Relaxed point defects in SnSr2O4 (Pbam)

Each is one defect in a periodic cell, named by the atoms that it adds and removes. Nearby atoms may have rearranged, and its site needn't be the most stable one. Unless it was free, the lattice is the bulk crystal's, which may come from another functional.

Sr in place of one O atom (O47Sn12Sr25, charge -2), loosely relaxed in r2SCAN:
84
Lattice="6.0881 -10.1005 0 6.0881 10.1005 0 6.0881 0 10.1145" pbc="T T T"
O 5.185 -8.04 0.005
O 3.837 -3.238 0.009
Sn 12.069 -0.043 0.044
O 2.358 3.08 0.041
O 8.393 3.114 0.001
Sn 9.179 4.98 0.047
Sn 5.995 0.003 0.054
O 5.119 1.823 0.164
O 4.91 4.81 0.751
O 7.661 -4.561 1.178
Sr 2.672 0.789 1.199
O 10.488 -0.585 1.276
Sr 8.56 -1.903 1.648
Sr 6.749 3.176 1.645
Sr 6.462 -6.783 1.672
Sr 5.631 -3.226 1.69
O 4.654 -0.621 1.734
O 7.272 0.479 1.707
Sr 9.611 1.663 1.705
O 10.446 4.57 1.729
O 7.886 5.458 1.73
Sr 5.454 6.976 1.669
Sr 2.444 -2.259 1.757
Sr 3.895 3.175 1.974
O 8.171 -7.906 3.068
O 6.831 -1.903 3.413
Sn 6.008 -0.023 3.364
O 5.31 1.902 3.374
O 11.295 1.918 3.426
O 8.369 3.119 3.402
Sn 9.174 4.971 3.405
O 9.936 6.849 3.426
O 9.819 -3.017 3.522
O 12.938 -2.18 3.473
Sn 12.426 0.054 3.52
Sn 8.942 -4.809 3.805
O 7.348 0.495 4.924
O 4.752 -0.502 5.035
Sr 12.633 3.15 5.045
O 10.472 4.526 5.037
O 7.823 5.506 5.018
Sr 9.532 -8.37 5.057
Sr 5.606 -3.2 5.116
Sr 9.552 1.758 5.085
Sr 6.503 3.235 5.063
Sr 8.654 8.242 5.082
Sr 11.722 -3.23 5.163
Sr 8.691 -1.667 5.172
O 10.935 -0.481 5.168
O 10.423 -5.491 5.263
O 7.703 -4.482 5.414
O 13.57 0.442 5.402
Sn 9.101 5.045 6.635
Sn 6.146 0.022 6.695
O 5.308 1.88 6.706
O 8.329 3.176 6.656
O 9.85 6.937 6.745
O 8.332 -6.919 6.78
O 6.817 -1.898 6.753
O 11.442 1.904 6.759
Sn 9.131 -5.057 6.938
O 9.872 -3.163 6.85
O 12.928 -1.894 6.852
Sn 12.156 -0.008 6.863
O 7.723 0.524 7.904
O 10.375 4.521 8.199
O 13.854 -4.653 8.263
Sr 9.618 1.904 8.333
O 10.94 9.679 8.344
Sr 12.644 -6.963 8.426
Sr 14.821 -1.644 8.408
Sr 15.666 1.813 8.419
O 10.469 -5.587 8.491
Sr 11.773 -3.293 8.486
Sr 8.639 -1.797 8.466
O 10.809 -0.454 8.501
Sr 12.555 3.253 8.518
O 13.928 5.464 8.543
Sr 11.734 6.76 8.452
O 13.395 0.573 8.559
O 15.856 -3.07 9.943
Sn 9.108 5.127 9.86
O 12.879 -1.837 10.092
O 12.945 7.976 10.112

Sr in place of one O atom (O47Sn12Sr25, charge +3, atomic moments summing to 0.7 μB), loosely relaxed in r2SCAN:
84
Lattice="6.0881 -10.1005 0 6.0881 10.1005 0 6.0881 0 10.1145" pbc="T T T"
O 10.011 -3.112 0.024
O 6.797 -1.867 0.027
Sn 11.005 -0.536 0.032
Sn 6.07 0.024 0.036
O 2.212 3.08 0.049
O 8.437 3.152 0.017
Sn 3.059 5.058 0.003
O 5.489 -8.617 0.102
Sr 1.603 0.685 0.13
O 6.699 8.568 0.107
Sr 6.459 -6.688 1.738
O 7.86 -4.543 1.661
Sr 5.651 -3.241 1.681
Sr 2.661 -2.037 1.728
Sr 8.582 -1.902 1.74
O 4.625 -0.384 1.67
O 7.342 0.491 1.699
Sr 6.647 3.273 1.687
O 4.361 4.551 1.663
O 10.437 4.566 1.692
O 7.854 5.573 1.69
Sr 9.543 1.784 1.756
Sr 3.776 2.101 1.771
Sr 5.66 6.807 1.774
O 10.706 -0.59 2.129
O 8.33 -6.934 3.338
O 13.024 -1.742 3.348
O 11.505 1.825 3.342
Sn 9.132 -5.059 3.417
O 9.94 -3.22 3.397
O 6.793 -1.887 3.358
Sn 6.077 0.014 3.362
O 5.392 1.93 3.415
O 8.398 3.179 3.389
Sn 9.161 5.04 3.414
O 9.932 6.904 3.4
Sn 12.001 -0.073 3.726
Sr 8.677 -1.84 5.033
O 4.804 -0.461 5.004
O 7.424 0.48 4.95
O 7.843 5.576 5.049
Sr 9.586 -8.298 5.08
O 10.434 -5.575 5.058
O 7.836 -4.571 5.056
Sr 11.764 -3.264 5.098
Sr 5.671 -3.248 5.059
O 13.449 0.483 5.149
Sr 9.525 1.825 5.111
Sr 12.633 3.23 5.085
Sr 6.526 3.263 5.057
O 10.453 4.534 5.065
Sr 8.755 8.321 5.113
O 10.79 -0.511 5.279
Sn 6.182 0.02 6.632
Sn 9.151 -5.066 6.743
O 9.935 -3.211 6.739
O 6.878 -1.892 6.722
O 5.344 1.87 6.741
O 11.472 1.895 6.728
O 8.347 3.245 6.743
Sn 9.142 5.073 6.73
O 8.384 -6.928 6.755
O 12.924 -1.876 6.755
O 9.932 6.9 6.762
Sn 12.193 0.009 6.891
O 7.694 0.554 8.004
O 10.762 9.517 8.098
Sr 8.735 -1.844 8.337
Sr 9.747 1.984 8.326
Sr 12.611 -6.855 8.373
O 10.466 -5.578 8.449
O 7.854 -4.553 8.448
Sr 14.688 -1.893 8.423
Sr 15.665 1.809 8.396
Sr 12.685 3.259 8.449
Sr 11.777 6.826 8.376
O 13.936 -4.554 8.501
Sr 11.737 -3.255 8.451
O 10.851 -0.442 8.503
O 13.494 0.496 8.479
O 10.434 4.551 8.481
Sn 9.163 -5.068 10.103
O 9.899 -3.187 10.095
O 11.465 1.935 10.113

Sr in place of one O atom (O47Sn12Sr25, charge +1, atomic moments summing to 0.5 μB), loosely relaxed in r2SCAN:
84
Lattice="6.0881 -10.1005 0 6.0881 10.1005 0 6.0881 0 10.1145" pbc="T T T"
Sn 3.058 -5.053 0.002
O 3.782 -3.162 0.002
O 9.973 -3.211 0.021
O 6.813 -1.878 0.022
Sn 10.845 -0.495 0.017
Sn 6.086 0.016 0.016
O 5.355 1.919 0.015
O 2.206 3.064 0.047
O 8.427 3.163 0.019
Sn 3.049 5.02 0.012
O 5.434 -8.517 0.063
Sr 1.452 0.665 0.123
O 6.595 8.565 0.08
O 4.347 -5.512 1.69
O 7.835 -4.571 1.674
Sr 5.644 -3.224 1.683
Sr 8.614 -1.902 1.733
O 4.687 -0.431 1.656
O 7.344 0.499 1.692
Sr 6.622 3.268 1.687
O 4.346 4.51 1.686
O 7.839 5.58 1.689
Sr 6.444 -6.728 1.772
Sr 2.618 -1.972 1.771
Sr 9.555 1.767 1.775
Sr 3.711 2.016 1.788
Sr 5.647 6.853 1.775
O 10.721 -0.576 2.249
Sn 6.09 0.008 3.341
O 8.336 -6.926 3.373
Sn 9.134 -5.07 3.419
O 9.932 -3.24 3.4
O 6.83 -1.892 3.354
O 5.384 1.927 3.395
O 11.44 1.917 3.423
O 8.389 3.192 3.385
Sn 9.156 5.051 3.418
O 9.933 6.914 3.398
O 13.027 -1.9 3.451
Sn 12.198 -0.008 3.592
O 4.819 -0.467 4.949
O 7.432 0.49 4.923
Sr 8.753 -1.778 5.007
Sr 6.539 3.256 5.049
Sr 9.596 -8.297 5.085
O 10.442 -5.568 5.08
O 7.839 -4.57 5.069
Sr 5.693 -3.238 5.053
Sr 11.78 -3.242 5.104
Sr 9.569 1.8 5.096
Sr 12.632 3.239 5.11
O 10.458 4.548 5.065
O 7.848 5.557 5.066
Sr 8.766 8.326 5.14
O 10.921 -0.479 5.216
O 13.529 0.494 5.236
Sn 6.183 0.009 6.613
Sn 9.147 -5.046 6.746
O 9.927 -3.187 6.747
O 6.928 -1.908 6.675
O 5.361 1.892 6.718
O 8.354 3.224 6.739
Sn 9.146 5.053 6.739
O 8.387 -6.91 6.773
O 12.942 -1.896 6.788
Sn 12.207 0.005 6.847
O 11.467 1.906 6.755
O 9.942 6.879 6.763
O 7.721 0.531 7.951
O 10.796 9.524 7.955
Sr 8.718 -1.83 8.343
Sr 9.727 1.944 8.338
Sr 12.595 -6.845 8.368
Sr 14.711 -1.895 8.424
Sr 15.666 1.795 8.389
Sr 11.768 6.88 8.385
O 10.457 -5.544 8.457
O 13.919 -4.582 8.49
O 7.838 -4.537 8.455
Sr 11.73 -3.239 8.459
O 10.86 -0.463 8.487
O 13.477 0.506 8.473
Sr 12.673 3.254 8.46
O 10.431 4.522 8.469

Sr in place of one O atom (O47Sn12Sr25, charge -1, atomic moments summing to 0.8 μB), loosely relaxed in r2SCAN:
84
Lattice="6.0881 -10.1005 0 6.0881 10.1005 0 6.0881 0 10.1145" pbc="T T T"
O 10.006 -3.103 -0.001
O 6.802 -1.839 0.048
O 5.383 1.941 0.035
O 2.261 3.088 0.02
O 7.113 8.292 0.014
O 5.506 -8.403 0.1
Sn 3.094 -5.025 0.071
O 3.87 -3.167 0.054
Sn 6.141 0.063 0.065
Sr 1.547 0.633 0.118
O 8.425 3.202 0.069
Sn 11.104 -0.508 0.239
O 9.177 -0.037 0.164
O 7.74 -4.522 1.409
O 4.514 4.553 1.43
Sr 5.653 -3.228 1.714
Sr 8.585 -1.898 1.7
O 4.74 -0.396 1.702
Sr 6.629 3.254 1.743
O 10.473 4.566 1.749
Sr 5.742 6.779 1.722
Sr 6.513 -6.758 1.75
Sr 2.685 -1.845 1.82
O 7.263 0.623 1.842
Sr 9.552 1.839 1.766
Sr 3.74 2.106 1.795
O 7.896 5.548 1.761
O 7.867 -9.221 2.505
O 9.917 -3.279 3.386
O 6.833 -1.871 3.393
O 13.003 -1.878 3.435
Sn 6.047 0.03 3.404
O 9.953 6.924 3.438
Sn 12.266 0.102 3.549
O 5.308 1.964 3.513
O 11.422 2.057 3.483
O 8.383 3.211 3.458
Sn 9.176 5.062 3.451
Sn 9.138 -5.135 3.578
O 7.394 0.495 4.963
Sr 9.563 -8.377 5.135
Sr 5.673 -3.194 5.103
Sr 11.763 -3.192 5.116
Sr 8.724 -1.832 5.067
O 4.793 -0.484 5.058
Sr 9.542 1.776 5.134
Sr 6.54 3.273 5.119
O 10.478 4.609 5.109
O 7.861 5.612 5.085
Sr 8.7 8.31 5.137
Sr 12.587 3.305 5.186
O 10.527 -5.522 5.261
O 7.825 -4.529 5.269
O 10.824 -0.484 5.307
O 13.458 0.514 5.271
O 6.936 -1.889 6.712
Sn 6.22 0.019 6.7
O 8.372 3.272 6.747
O 8.416 -6.933 6.792
O 9.976 -3.194 6.804
O 12.944 -1.865 6.826
O 5.324 1.854 6.773
O 11.446 1.967 6.751
Sn 9.164 5.118 6.76
O 9.946 6.969 6.791
Sn 9.194 -5.059 6.862
Sn 12.139 0.023 6.861
O 7.806 0.586 7.889
O 10.976 9.521 8.243
Sr 12.616 -6.837 8.405
O 13.961 -4.55 8.438
Sr 8.801 -1.812 8.376
O 13.399 0.592 8.415
Sr 9.749 2.002 8.355
O 10.467 4.58 8.416
Sr 11.843 6.91 8.433
O 10.494 -5.549 8.539
O 7.888 -4.565 8.512
Sr 11.802 -3.249 8.5
Sr 14.761 -1.73 8.483
Sr 15.678 1.73 8.53
Sr 12.7 3.269 8.496
O 10.86 -0.41 8.558
Sn 9.177 5.082 10.096

Sr in place of one Sn atom (O48Sn11Sr25, charge -2), loosely relaxed in r2SCAN:
84
Lattice="6.0881 -10.1005 0 6.0881 10.1005 0 6.0881 0 10.1145" pbc="T T T"
Sr 6.493 -6.861 1.702
O 7.83 -4.553 1.675
Sr 5.657 -3.226 1.681
Sr 2.591 -1.829 1.704
Sr 8.713 -1.826 1.695
O 4.796 -0.514 1.654
O 7.384 0.513 1.654
Sr 3.467 1.824 1.694
Sr 9.59 1.828 1.704
Sr 6.524 3.224 1.681
O 4.348 4.549 1.674
O 10.436 4.589 1.722
O 7.832 5.509 1.721
Sr 5.687 6.857 1.701
O 7.552 -9.61 2.028
O 10.715 -0.49 2.028
O 6.879 -1.881 3.342
Sn 6.09 -0.001 3.325
O 5.301 1.878 3.343
O 8.359 -6.902 3.388
Sn 9.133 -5.051 3.373
O 9.909 -3.202 3.387
O 12.953 -1.905 3.435
Sn 12.178 -0.002 3.443
O 11.405 1.902 3.436
O 8.357 3.175 3.384
Sn 9.133 5.05 3.375
O 9.912 6.923 3.383
O 4.792 -0.502 4.945
O 7.389 0.499 4.945
Sr 9.556 -8.311 5.038
Sr 5.663 -3.234 5.035
Sr 8.713 -1.793 5.038
Sr 6.516 3.231 5.035
O 10.443 -5.546 5.052
O 7.824 -4.557 5.051
Sr 11.751 -3.234 5.071
Sr 9.556 1.79 5.068
Sr 12.604 3.232 5.073
O 10.443 4.555 5.057
O 7.824 5.543 5.057
Sr 8.713 8.308 5.067
O 10.88 -0.502 5.161
O 13.476 0.499 5.161
O 8.357 -6.926 6.724
Sn 9.133 -5.051 6.734
O 9.912 -3.177 6.724
O 6.865 -1.905 6.671
Sn 6.091 -0.002 6.663
O 5.315 1.902 6.672
O 8.359 3.2 6.72
Sn 9.133 5.05 6.736
O 9.909 6.899 6.719
O 12.967 -1.881 6.763
Sn 12.178 -0.002 6.782
O 11.389 1.878 6.764
O 7.554 0.487 8.077
O 10.716 9.607 8.077
Sr 12.58 -6.861 8.406
O 10.436 -5.511 8.386
O 7.832 -4.59 8.387
O 13.917 -4.552 8.435
Sr 11.743 -3.225 8.427
Sr 8.678 -1.83 8.403
Sr 14.801 -1.827 8.412
Sr 9.554 1.823 8.412
Sr 15.678 1.826 8.404
Sr 12.611 3.226 8.426
O 10.436 4.55 8.435
Sr 11.774 6.86 8.406
O 10.884 -0.515 8.453
O 13.472 0.512 8.453
O 11.266 -7.923 10.111
Sn 9.134 -5.051 10.112
O 9.947 -3.204 10.112
O 16.02 -3.179 10.111
O 12.967 -1.872 10.111
Sr 6.09 -0.001 10.11
Sn 12.178 -0.001 10.111
O 11.389 1.87 10.11
O 8.335 3.176 10.11
O 14.409 3.202 10.11
Sn 9.132 5.049 10.112
O 13.091 7.921 10.111

Sr in place of one Sn atom (O48Sn11Sr25, charge -1, atomic moments summing to 0.8 μB), loosely relaxed in r2SCAN:
84
Lattice="6.0881 -10.1005 0 6.0881 10.1005 0 6.0881 0 10.1145" pbc="T T T"
Sr 6.524 -6.845 1.738
O 7.834 -4.551 1.678
Sr 5.66 -3.224 1.672
Sr 2.631 -1.804 1.741
Sr 8.709 -1.828 1.694
O 4.8 -0.512 1.658
O 7.38 0.51 1.658
Sr 3.471 1.826 1.694
Sr 9.55 1.802 1.741
Sr 6.52 3.222 1.672
O 4.345 4.549 1.678
O 10.439 4.564 1.694
O 7.829 5.534 1.694
Sr 5.656 6.842 1.738
O 7.542 -9.611 2.002
O 10.726 -0.491 2.002
O 6.878 -1.88 3.341
Sn 6.09 -0.001 3.332
O 5.302 1.878 3.341
O 8.356 -6.9 3.392
Sn 9.133 -5.051 3.382
O 9.912 -3.202 3.392
O 12.955 -1.903 3.423
Sn 12.179 -0.001 3.441
O 11.401 1.901 3.424
O 8.35 3.184 3.374
Sn 9.133 5.049 3.373
O 9.918 6.914 3.374
Sr 9.556 -8.309 5.033
Sr 5.667 -3.23 5.027
Sr 8.712 -1.794 5.033
O 4.793 -0.502 4.956
O 7.388 0.499 4.956
Sr 6.513 3.228 5.028
O 10.441 4.553 5.048
O 7.827 5.545 5.048
O 10.441 -5.548 5.061
O 7.827 -4.555 5.061
Sr 11.756 -3.231 5.079
Sr 9.556 1.792 5.074
Sr 12.6 3.228 5.08
Sr 8.712 8.306 5.074
O 10.881 -0.501 5.15
O 13.476 0.499 5.15
O 8.35 -6.917 6.733
Sn 9.134 -5.051 6.735
O 9.918 -3.186 6.733
O 6.867 -1.903 6.683
Sn 6.091 -0.001 6.665
O 5.313 1.901 6.683
O 8.356 3.2 6.715
Sn 9.133 5.049 6.727
O 9.911 6.898 6.715
O 12.966 -1.881 6.765
Sn 12.178 -0.001 6.775
O 11.39 1.878 6.766
O 7.542 0.489 8.105
O 10.727 9.608 8.104
Sr 12.612 -6.845 8.369
O 10.438 -5.536 8.415
O 7.829 -4.567 8.415
O 13.922 -4.551 8.431
Sr 11.748 -3.224 8.435
Sr 8.718 -1.804 8.366
Sr 14.797 -1.828 8.413
O 10.889 -0.512 8.449
O 13.468 0.509 8.449
Sr 9.559 1.825 8.413
Sr 15.637 1.801 8.366
Sr 12.608 3.222 8.435
O 10.433 4.549 8.431
Sr 11.744 6.843 8.369
O 11.272 -7.974 10.11
Sn 9.133 -5.051 10.112
O 9.917 -3.186 10.111
O 16.036 -3.181 10.111
O 12.968 -1.871 10.111
Sr 6.09 -0.001 10.111
Sn 12.178 -0.001 10.111
O 11.388 1.869 10.11
O 8.319 3.178 10.111
O 14.44 3.184 10.111
Sn 9.133 5.049 10.112
O 13.084 7.971 10.111

Sn in place of one O atom (O47Sn13Sr24, charge +2), loosely relaxed in r2SCAN:
84
Lattice="6.0881 -10.1005 0 6.0881 10.1005 0 6.0881 0 10.1145" pbc="T T T"
O 9.547 -3.618 -0.001
Sn 6.098 -0.027 -0.001
O 4.82 -0.56 1.641
O 7.386 0.462 1.622
Sr 2.526 -1.874 1.667
O 10.869 -0.502 1.662
O 1.318 0.465 1.659
Sr 9.607 1.797 1.661
Sr 6.624 3.132 1.7
O 10.414 4.549 1.699
O 7.815 5.524 1.661
Sr 5.642 6.822 1.705
Sr 6.475 -6.808 1.761
Sr 5.467 -3.111 1.803
Sr 8.74 -1.792 1.788
Sr 3.501 1.611 1.809
O 4.588 4.509 1.814
O 7.647 -4.434 2.181
O 8.417 -6.94 3.327
O 11.423 1.859 3.349
Sn 9.117 5.016 3.328
O 9.963 -3.207 3.411
O 12.931 -1.891 3.365
O 6.905 -1.833 3.398
Sn 6.127 -0.004 3.43
Sn 12.179 -0.016 3.365
O 5.33 1.825 3.374
O 8.378 3.118 3.358
O 9.842 6.916 3.403
Sn 9.123 -5.045 3.513
O 7.827 5.485 4.943
Sr 5.702 -3.29 5.031
O 10.883 -0.493 5.048
O 13.506 0.506 5.018
Sr 9.591 1.825 5.024
O 10.443 4.515 5.001
Sr 8.728 8.292 5.024
Sr 9.591 -8.275 5.088
O 10.443 -5.585 5.109
Sr 11.79 -3.29 5.078
Sr 8.728 -1.808 5.087
O 4.795 -0.492 5.065
O 7.418 0.506 5.093
Sr 6.545 3.212 5.051
Sr 12.633 3.211 5.062
O 7.825 -4.614 5.169
Sn 9.127 5.054 6.601
O 9.842 -3.185 6.708
O 6.844 -1.891 6.746
O 12.993 -1.833 6.713
Sn 6.093 -0.016 6.749
Sn 12.216 -0.005 6.681
O 11.419 1.825 6.738
O 9.964 6.895 6.7
O 8.378 -6.983 6.753
Sn 9.117 -5.085 6.783
O 5.335 1.858 6.762
O 8.416 3.16 6.785
O 13.737 -4.436 7.931
Sr 11.556 -3.113 8.307
Sr 14.828 -1.796 8.324
Sr 9.589 1.609 8.3
O 10.672 4.51 8.29
Sr 12.564 -6.811 8.35
O 10.414 -5.552 8.411
Sr 8.616 -1.873 8.445
O 16.955 -0.502 8.448
Sr 12.712 3.132 8.41
Sr 11.731 6.823 8.406
O 10.91 -0.562 8.47
O 7.408 0.466 8.454
O 13.474 0.461 8.49
Sr 15.695 1.797 8.45
O 13.903 5.524 8.45
O 11.498 -8.19 10.113
Sn 13.614 -4.268 10.112
O 9.865 -3.179 10.113
O 13.088 -2.056 10.113
Sn 6.093 -0.002 10.112
O 11.27 1.896 10.112
O 14.488 3.144 10.113
Sn 9.775 4.28 10.111
Sn 15.226 5.032 10.113
O 12.869 8.189 10.113

Sn in place of one O atom (O47Sn13Sr24, charge +4), loosely relaxed in r2SCAN:
84
Lattice="6.0881 -10.1005 0 6.0881 10.1005 0 6.0881 0 10.1145" pbc="T T T"
O 10.207 -2.645 0.015
O 6.847 -1.879 0.011
Sn 11.072 -0.759 0.021
Sn 6.114 0.007 0.031
O 5.394 1.906 0
O 8.448 3.155 0.007
O 6.829 8.582 0.026
O 5.544 -8.766 0.059
Sn 1.427 0.684 0.063
O 7.889 -4.525 1.596
O 4.348 4.574 1.567
Sr 6.483 -6.714 1.748
O 4.371 -5.54 1.678
Sr 5.644 -3.22 1.679
Sr 2.71 -1.888 1.701
O 4.786 -0.455 1.71
O 7.418 0.488 1.693
Sr 9.558 1.816 1.734
Sr 3.73 1.979 1.735
Sr 6.628 3.243 1.674
O 7.865 5.556 1.675
Sr 8.558 -1.918 1.777
Sr 5.719 6.745 1.785
O 10.654 -0.548 1.974
O 8.354 -6.906 3.315
O 12.986 -1.75 3.292
O 11.492 1.822 3.321
Sn 9.149 -5.055 3.421
O 9.959 -3.224 3.373
O 6.821 -1.891 3.404
Sn 6.107 0.007 3.364
O 5.391 1.908 3.397
O 8.405 3.184 3.377
Sn 9.159 5.053 3.38
O 9.927 6.916 3.38
Sn 12.023 -0.059 3.664
Sr 9.584 -8.291 5.049
O 10.451 -5.574 5.047
O 7.844 -4.558 5.049
Sr 5.667 -3.238 5.05
O 4.794 -0.472 5.027
O 7.421 0.493 5.013
Sr 6.541 3.248 5.037
O 7.845 5.575 5.043
Sr 11.759 -3.264 5.087
Sr 8.684 -1.846 5.06
O 13.46 0.484 5.103
Sr 9.548 1.838 5.094
Sr 12.642 3.234 5.073
O 10.462 4.54 5.053
Sr 8.736 8.305 5.07
O 10.795 -0.503 5.204
Sn 6.12 0.018 6.626
O 8.388 -6.927 6.737
Sn 9.157 -5.065 6.743
O 9.934 -3.208 6.739
O 12.916 -1.88 6.709
O 5.339 1.865 6.745
O 11.475 1.892 6.72
Sn 9.153 5.073 6.689
O 6.861 -1.844 6.778
Sn 12.212 0.01 6.848
O 8.37 3.243 6.76
O 9.945 6.897 6.754
O 16.75 -0.519 8.206
O 7.611 0.605 8.169
Sr 12.6 -6.809 8.325
Sr 11.812 6.755 8.336
O 10.471 -5.566 8.444
O 7.862 -4.566 8.44
Sr 11.731 -3.239 8.448
Sr 14.654 -1.909 8.36
Sr 8.771 -1.816 8.367
Sr 15.661 1.831 8.386
Sr 9.758 1.927 8.352
Sr 12.694 3.238 8.447
O 13.976 -4.519 8.522
O 10.898 -0.463 8.464
O 13.522 0.491 8.462
O 10.437 4.583 8.539
Sn 9.165 -5.055 10.105
O 9.901 -3.172 10.103
O 8.226 3.047 10.108
Sn 9.1 4.95 10.106

Sn in place of one O atom (O47Sn13Sr24, charge +6), loosely relaxed in r2SCAN:
84
Lattice="6.0881 -10.1005 0 6.0881 10.1005 0 6.0881 0 10.1145" pbc="T T T"
O 5.308 -8.201 0.016
O 3.842 -3.209 0.033
Sn 12.159 0.023 0.012
Sn 9.12 5.033 0.018
O 9.808 -2.913 0.06
O 7.014 -2.039 0.075
O 4.306 4.486 0.922
Sn 8.864 -4.29 1.044
O 7.246 0.669 1.503
O 4.794 -0.455 1.589
Sr 9.567 1.93 1.642
Sr 6.503 3.242 1.611
Sr 5.759 6.931 1.62
O 7.398 -9.548 1.668
Sr 6.445 -6.854 1.731
Sr 2.606 -1.783 1.669
Sr 8.731 -1.326 1.749
O 10.919 -0.439 1.698
Sr 3.448 1.69 1.726
O 10.382 4.504 1.656
O 7.779 5.53 1.659
Sr 5.554 -3.174 1.757
O 7.439 -4.619 2.36
O 9.775 -3.518 2.973
Sn 9.082 5.038 3.232
O 6.927 -1.732 3.345
Sn 12.196 0.012 3.345
O 5.277 1.918 3.334
O 8.268 3.184 3.34
O 8.407 -6.966 3.371
O 12.934 -1.871 3.351
Sn 6.084 0.081 3.405
O 11.405 1.87 3.366
O 9.837 6.902 3.392
Sn 8.925 -5.127 3.874
O 10.478 4.468 4.814
Sr 9.602 1.848 4.91
Sr 11.762 -3.257 5.027
Sr 5.682 -3.147 5.009
O 10.85 -0.557 5.031
O 4.808 -0.494 5.015
O 13.484 0.467 5.047
Sr 6.483 3.206 5.048
Sr 8.697 8.321 5.006
Sr 9.554 -8.35 5.086
Sr 8.696 -1.818 5.089
O 7.422 0.593 5.111
Sr 12.596 3.168 5.1
O 7.825 5.422 5.088
O 10.438 -5.532 5.164
O 7.753 -4.514 5.359
Sn 9.384 5.08 6.365
O 8.403 -6.94 6.741
O 9.954 -3.208 6.737
O 12.985 -1.953 6.741
O 6.888 -1.825 6.731
Sn 12.222 -0.097 6.65
Sn 6.047 0.002 6.748
O 11.396 1.741 6.677
O 5.284 1.868 6.719
O 9.843 6.965 6.725
Sn 9.15 -5.065 6.931
O 8.646 3.393 7.304
Sr 9.457 0.996 7.873
O 10.897 4.721 7.86
Sr 12.716 3.074 8.346
Sr 12.474 -6.965 8.419
Sr 14.817 -1.68 8.384
O 16.941 -0.489 8.418
Sr 15.652 1.778 8.446
Sr 11.728 6.961 8.418
O 10.466 -5.565 8.486
O 7.857 -4.521 8.505
Sr 11.724 -3.271 8.46
Sr 8.65 -2.033 8.473
O 10.953 -0.747 8.493
O 13.374 0.496 8.497
O 7.262 0.57 8.467
Sn 9.73 3.843 9.169
O 10.582 2.129 9.657
O 14.033 -5.521 9.785
Sn 12.184 -0.222 10.083
O 14.405 3.172 10.087
O 12.958 8.273 10.113

Sn in place of one O atom (O47Sn13Sr24, charge -2), loosely relaxed in r2SCAN:
84
Lattice="6.0881 -10.1005 0 6.0881 10.1005 0 6.0881 0 10.1145" pbc="T T T"
O 5.089 -8.057 0.013
O 9.981 -3.198 0.007
O 6.856 -1.886 0.01
Sn 6.099 0.004 0.007
O 5.325 1.894 0.023
O 2.24 3.173 0.018
Sn 3.065 5.041 0.003
Sn 10.825 -0.134 0.061
Sn 1.279 0.095 0.064
Sr 6.447 -6.841 1.704
O 7.845 -4.556 1.677
Sr 5.714 -3.248 1.7
Sr 8.68 -1.851 1.696
O 4.816 -0.518 1.691
O 7.357 0.533 1.681
Sr 3.537 1.846 1.7
Sr 6.525 3.27 1.695
O 4.358 4.527 1.674
O 10.434 4.58 1.714
O 7.876 5.552 1.72
Sr 5.722 6.904 1.715
Sr 2.745 -1.976 1.771
Sr 9.485 1.895 1.805
O 10.596 -0.473 2.306
Sn 6.116 0.01 3.315
O 8.348 -6.92 3.354
Sn 9.152 -5.068 3.371
O 9.957 -3.234 3.37
O 6.906 -1.88 3.367
Sn 12.347 0.083 3.383
O 5.33 1.903 3.353
O 11.344 2.045 3.44
O 8.32 3.225 3.426
Sn 9.164 5.05 3.428
O 10.005 6.88 3.439
O 6.975 8.1 3.423
O 4.828 -0.49 4.904
O 7.424 0.519 4.94
Sr 9.594 -8.276 5.048
O 10.451 -5.574 5.044
O 7.855 -4.559 5.032
Sr 8.819 -1.739 4.978
Sr 5.726 -3.238 5.068
Sr 11.818 -3.212 5.058
Sr 9.607 1.791 5.097
Sr 6.536 3.249 5.067
Sr 12.62 3.23 5.084
O 10.46 4.544 5.1
O 7.859 5.546 5.1
Sr 8.756 8.335 5.125
O 11.003 -0.459 5.167
O 13.624 0.531 5.359
Sn 6.118 0 6.588
O 8.348 -6.871 6.727
Sn 9.16 -5.034 6.714
O 9.979 -3.194 6.686
O 6.958 -1.884 6.654
O 5.343 1.908 6.688
O 12.989 -1.901 6.787
Sn 12.23 0.013 6.808
O 11.414 1.904 6.79
O 8.364 3.198 6.764
Sn 9.161 5.043 6.762
O 9.96 6.883 6.758
O 10.701 9.573 7.867
O 7.568 0.486 8.032
Sr 8.82 -1.883 8.333
Sr 15.585 1.867 8.339
Sr 12.584 -6.918 8.426
O 10.451 -5.541 8.396
O 7.868 -4.531 8.394
Sr 11.8 -3.261 8.422
Sr 14.779 -1.828 8.432
Sr 9.614 1.824 8.431
Sr 12.604 3.264 8.436
Sr 11.81 6.943 8.408
O 13.938 -4.565 8.462
O 10.919 -0.509 8.45
O 13.459 0.532 8.491
O 10.458 4.55 8.462
Sn 9.156 -5.053 10.11
O 10.012 -3.23 10.108
O 14.399 3.226 10.113
O 13.243 8.044 10.113
